Relaxed structures from a DFT study of interstitial N at the coincidence interface of C54 TiSi2(001) with two sheets of graphene

They can include metastable forms and reference structures, such as a clean host or a free molecule. Learned potentials proposed many of the starting structures, and made any amorphous part.

A slab (C48NSi42Ti21), relaxed in r2SCAN+rVV10 with the first 33 atoms held:
112
Lattice="7.103 4.1253 0 -7.1453 4.1253 0 0 0 32.85" pbc="T T F"
C 0.373 1.12 9.804
C -0.817 1.809 9.791
C 1.558 1.809 9.846
C -0.826 3.184 9.804
C 1.55 3.184 9.85
C 3.924 3.184 9.816
C -2.015 3.872 9.819
C 0.36 3.873 9.82
C 2.735 3.872 9.849
C 5.109 3.873 9.774
C -2.023 5.246 9.799
C 0.351 5.247 9.805
C 5.1 5.247 9.793
C -3.213 5.934 9.832
C -0.837 5.934 9.768
C -0.845 7.309 9.757
C 0.34 7.997 9.791
C -3.199 3.184 9.867
C -4.39 3.873 9.879
C -4.398 5.246 9.863
C 2.726 5.246 9.866
C 1.536 5.935 9.852
C 3.912 5.934 9.851
C 1.527 7.309 9.851
Ti 0.351 2.51 13.166
Si -1.908 3.836 13.214
Si 2.838 3.839 13.213
Si -4.543 5.298 13.215
Si 0.211 5.307 13.21
Si 4.976 5.291 13.208
Ti -2.051 6.631 13.166
Ti 2.7 6.632 13.16
Si 0.426 7.975 13.204
N 6.293 3.905 4.62
C -0.815 0.549 5.825
C -0.847 7.255 5.821
C -2.015 1.172 6.265
C 0.38 1.169 6.279
C -2.042 6.634 6.274
C 0.353 6.631 6.26
C 3.931 3.208 6.389
C -5.593 4.595 6.394
C 3.92 4.595 6.378
C 1.521 7.333 6.379
C -2.017 2.517 6.545
C 0.355 5.287 6.537
C 0.366 2.515 6.555
C 2.747 2.528 6.597
C -0.827 3.219 6.577
C -0.835 4.584 6.574
C 1.544 4.592 6.648
C -4.409 5.275 6.598
C -2.028 5.288 6.55
C 2.734 5.275 6.571
C 2.707 6.653 6.574
C -3.206 3.212 6.654
C 1.553 3.211 6.662
C -3.215 4.593 6.663
Si 1.556 1.845 15.323
Si -0.858 3.173 15.323
Si 3.891 3.174 15.323
Ti -3.224 4.571 15.273
Ti 1.525 4.572 15.278
Ti 6.275 4.569 15.286
Si -0.84 5.967 15.324
Si 3.909 5.965 15.315
Si 1.491 7.301 15.315
Si -0.796 1.824 17.447
Si -3.255 3.187 17.436
Ti -5.599 4.573 17.44
Ti -0.848 4.568 17.448
Ti 3.901 4.57 17.441
Si -3.194 5.952 17.446
Si 1.556 5.957 17.449
Si 1.495 3.191 17.454
Si -0.895 7.31 17.453
Si 0.331 1.121 19.568
Ti -2.027 2.514 19.553
Ti 2.729 2.513 19.57
Si -4.374 3.904 19.551
Si 0.374 3.904 19.586
Si 5.127 3.902 19.561
Si -2.073 5.237 19.569
Si 2.676 5.229 19.561
Ti 0.328 6.627 19.582
Ti 0.348 2.501 21.706
Si -1.985 3.908 21.694
Si 2.767 3.92 21.734
Si -4.432 5.22 21.682
Si 0.301 5.237 21.748
Si 5.032 5.231 21.673
Ti -2.037 6.633 21.683
Ti 2.689 6.632 21.655
Si 0.342 8.026 21.698
Si -3.145 1.995 23.733
Si 1.641 1.878 23.813
Si -5.526 3.261 23.783
Ti 6.262 4.594 23.822
Si -0.854 3.13 23.86
Si 3.938 3.099 23.885
Ti -3.187 4.612 23.867
Ti 1.537 4.582 23.917
Si -0.879 5.996 23.898
Si 3.603 4.749 25.64
Si 0.809 6.303 25.77
Si 1.267 2.998 25.901
Ti -0.959 4.433 25.972
Ti -5.647 4.607 25.965
Si -0.889 1.766 26.127
Si -3.37 3.248 26.078
Ti 5.653 3.29 26.136
Si -3.325 5.638 26.358

A slab (C48Si42Ti21), relaxed in r2SCAN+rVV10 with the first 33 atoms held:
111
Lattice="7.103 4.1253 0 -7.1453 4.1253 0 0 0 32.85" pbc="T T F"
C 0.373 1.12 9.804
C -0.817 1.809 9.791
C 1.558 1.809 9.846
C -0.826 3.184 9.804
C 1.55 3.184 9.85
C 3.924 3.184 9.816
C -2.015 3.872 9.819
C 0.36 3.873 9.82
C 2.735 3.872 9.849
C 5.109 3.873 9.774
C -2.023 5.246 9.799
C 0.351 5.247 9.805
C 5.1 5.247 9.793
C -3.213 5.934 9.832
C -0.837 5.934 9.768
C -0.845 7.309 9.757
C 0.34 7.997 9.791
C -3.199 3.184 9.867
C -4.39 3.873 9.879
C -4.398 5.246 9.863
C 2.726 5.246 9.866
C 1.536 5.935 9.852
C 3.912 5.934 9.851
C 1.527 7.309 9.851
Ti 0.351 2.51 13.166
Si -1.908 3.836 13.214
Si 2.838 3.839 13.213
Si -4.543 5.298 13.215
Si 0.211 5.307 13.21
Si 4.976 5.291 13.208
Ti -2.051 6.631 13.166
Ti 2.7 6.632 13.16
Si 0.426 7.975 13.204
C -0.802 1.734 6.481
C 1.573 1.734 6.499
C -1.992 2.423 6.49
C 0.383 2.423 6.489
C 2.758 2.423 6.501
C -4.375 3.797 6.508
C -2 3.797 6.491
C 0.375 3.797 6.49
C 2.75 3.797 6.5
C 5.124 3.797 6.477
C -5.564 4.485 6.498
C -3.189 4.485 6.501
C -0.815 4.485 6.482
C 1.56 4.485 6.498
C 3.935 4.485 6.492
C 6.309 4.485 6.474
C -3.198 5.859 6.495
C -0.823 5.859 6.476
C 1.552 5.859 6.498
C 3.926 5.859 6.499
C -2.013 6.548 6.479
C 0.362 6.548 6.482
C 2.737 6.548 6.507
C 0.354 7.922 6.482
Si 1.556 1.846 15.323
Si -0.858 3.174 15.323
Si 3.892 3.175 15.323
Ti -3.224 4.572 15.273
Ti 1.525 4.573 15.278
Ti 6.275 4.57 15.286
Si -0.84 5.968 15.324
Si 3.91 5.966 15.315
Si 1.492 7.302 15.316
Si -0.797 1.825 17.447
Si -3.256 3.188 17.436
Ti -5.599 4.574 17.44
Ti -0.848 4.57 17.448
Ti 3.901 4.572 17.441
Si -3.195 5.953 17.446
Si 1.555 5.959 17.45
Si 1.495 3.193 17.454
Si -0.895 7.312 17.453
Si 0.33 1.123 19.568
Ti -2.027 2.516 19.553
Ti 2.728 2.515 19.57
Si -4.375 3.906 19.552
Si 0.373 3.906 19.586
Si 5.126 3.904 19.561
Si -2.073 5.239 19.569
Si 2.676 5.231 19.561
Ti 0.328 6.629 19.582
Ti 0.347 2.503 21.707
Si -1.986 3.91 21.694
Si 2.766 3.922 21.735
Si -4.434 5.223 21.683
Si 0.299 5.239 21.749
Si 5.031 5.233 21.673
Ti -2.038 6.636 21.683
Ti 2.688 6.634 21.655
Si 0.341 8.028 21.698
Si -3.146 1.997 23.734
Si 1.64 1.881 23.813
Si -5.527 3.264 23.784
Ti 6.262 4.596 23.822
Si -0.856 3.133 23.86
Si 3.937 3.101 23.886
Ti -3.188 4.615 23.867
Ti 1.536 4.585 23.917
Si -0.88 5.999 23.898
Si 3.601 4.752 25.641
Si 0.807 6.306 25.77
Si 1.265 3.001 25.901
Ti -0.96 4.436 25.972
Ti -5.649 4.61 25.966
Si -0.89 1.769 26.127
Si -3.372 3.251 26.078
Ti 5.651 3.293 26.136
Si -3.327 5.642 26.358

A slab (C48NSi42Ti21), relaxed in r2SCAN+rVV10 with the first 33 atoms held:
112
Lattice="7.103 4.1253 0 -7.1453 4.1253 0 0 0 32.85" pbc="T T F"
C 0.373 1.12 9.804
C -0.817 1.809 9.791
C 1.558 1.809 9.846
C -0.826 3.184 9.804
C 1.55 3.184 9.85
C 3.924 3.184 9.816
C -2.015 3.872 9.819
C 0.36 3.873 9.82
C 2.735 3.872 9.849
C 5.109 3.873 9.774
C -2.023 5.246 9.799
C 0.351 5.247 9.805
C 5.1 5.247 9.793
C -3.213 5.934 9.832
C -0.837 5.934 9.768
C -0.845 7.309 9.757
C 0.34 7.997 9.791
C -3.199 3.184 9.867
C -4.39 3.873 9.879
C -4.398 5.246 9.863
C 2.726 5.246 9.866
C 1.536 5.935 9.852
C 3.912 5.934 9.851
C 1.527 7.309 9.851
Ti 0.351 2.51 13.166
Si -1.908 3.836 13.214
Si 2.838 3.839 13.213
Si -4.543 5.298 13.215
Si 0.211 5.307 13.21
Si 4.976 5.291 13.208
Ti -2.051 6.631 13.166
Ti 2.7 6.632 13.16
Si 0.426 7.975 13.204
C 0.317 1.104 6.484
C -2.066 2.478 6.488
C 0.309 2.478 6.488
C 2.684 2.478 6.5
C -3.256 3.166 6.503
C -0.881 3.167 6.483
C 1.494 3.166 6.498
C 3.869 3.167 6.489
C -5.639 4.541 6.497
C -3.264 4.541 6.5
C -0.889 4.541 6.479
C 1.486 4.541 6.497
C 3.86 4.541 6.491
C 6.235 4.541 6.472
C -4.454 5.229 6.504
C -2.079 5.229 6.483
C 0.296 5.229 6.483
C 2.671 5.229 6.503
C 5.045 5.229 6.481
C -2.087 6.603 6.476
C 0.288 6.603 6.479
C 2.662 6.603 6.507
C -0.902 7.292 6.469
C 1.473 7.292 6.497
Si 1.554 1.841 15.323
Si -0.86 3.17 15.323
Si 3.891 3.174 15.322
Ti -3.225 4.567 15.275
Ti 1.523 4.571 15.279
Ti 6.273 4.569 15.285
Si -0.843 5.967 15.321
Si 3.909 5.967 15.316
Si 1.49 7.302 15.315
Si -0.802 1.827 17.449
Si -3.256 3.186 17.445
Ti -5.599 4.571 17.446
Ti -0.849 4.567 17.44
Ti 3.898 4.572 17.439
Si -3.195 5.95 17.442
Si 1.552 5.957 17.446
Si -0.9 7.312 17.449
Si 1.497 3.191 17.452
Si 0.323 1.12 19.568
Ti -2.029 2.511 19.568
Ti 2.726 2.503 19.563
Si -4.377 3.903 19.573
Si 0.373 3.898 19.574
Si 5.119 3.906 19.557
Si -2.077 5.232 19.555
Si 2.669 5.239 19.556
Ti 0.323 6.632 19.57
Ti 0.347 2.501 21.705
Si -6.764 3.91 21.693
Si -2.031 3.916 21.701
Si 2.785 3.911 21.682
Si -4.452 5.229 21.717
Si 0.284 5.247 21.7
Si 5.05 5.233 21.715
Ti -2.047 6.631 21.66
Ti 2.69 6.623 21.68
Si -3.164 1.943 23.823
Si 3.925 3.137 23.825
Si -5.576 3.249 23.776
Si -0.782 3.303 23.785
Ti 1.567 4.622 23.816
Ti -0.79 0.5 23.859
Si 1.624 1.933 23.887
Ti -3.209 4.623 23.919
Si -0.849 6.013 23.857
Si 3.35 4.574 25.71
Si -1.385 2.123 25.803
Si 0.95 6.147 25.777
Ti -5.781 4.558 25.931
Si 1.21 3.234 25.985
Ti -1.026 4.534 25.985
Ti -1.59 7.212 26.033
N -0.599 0.664 26.136
Si -3.511 3.201 26.114
Si -3.456 5.535 26.513
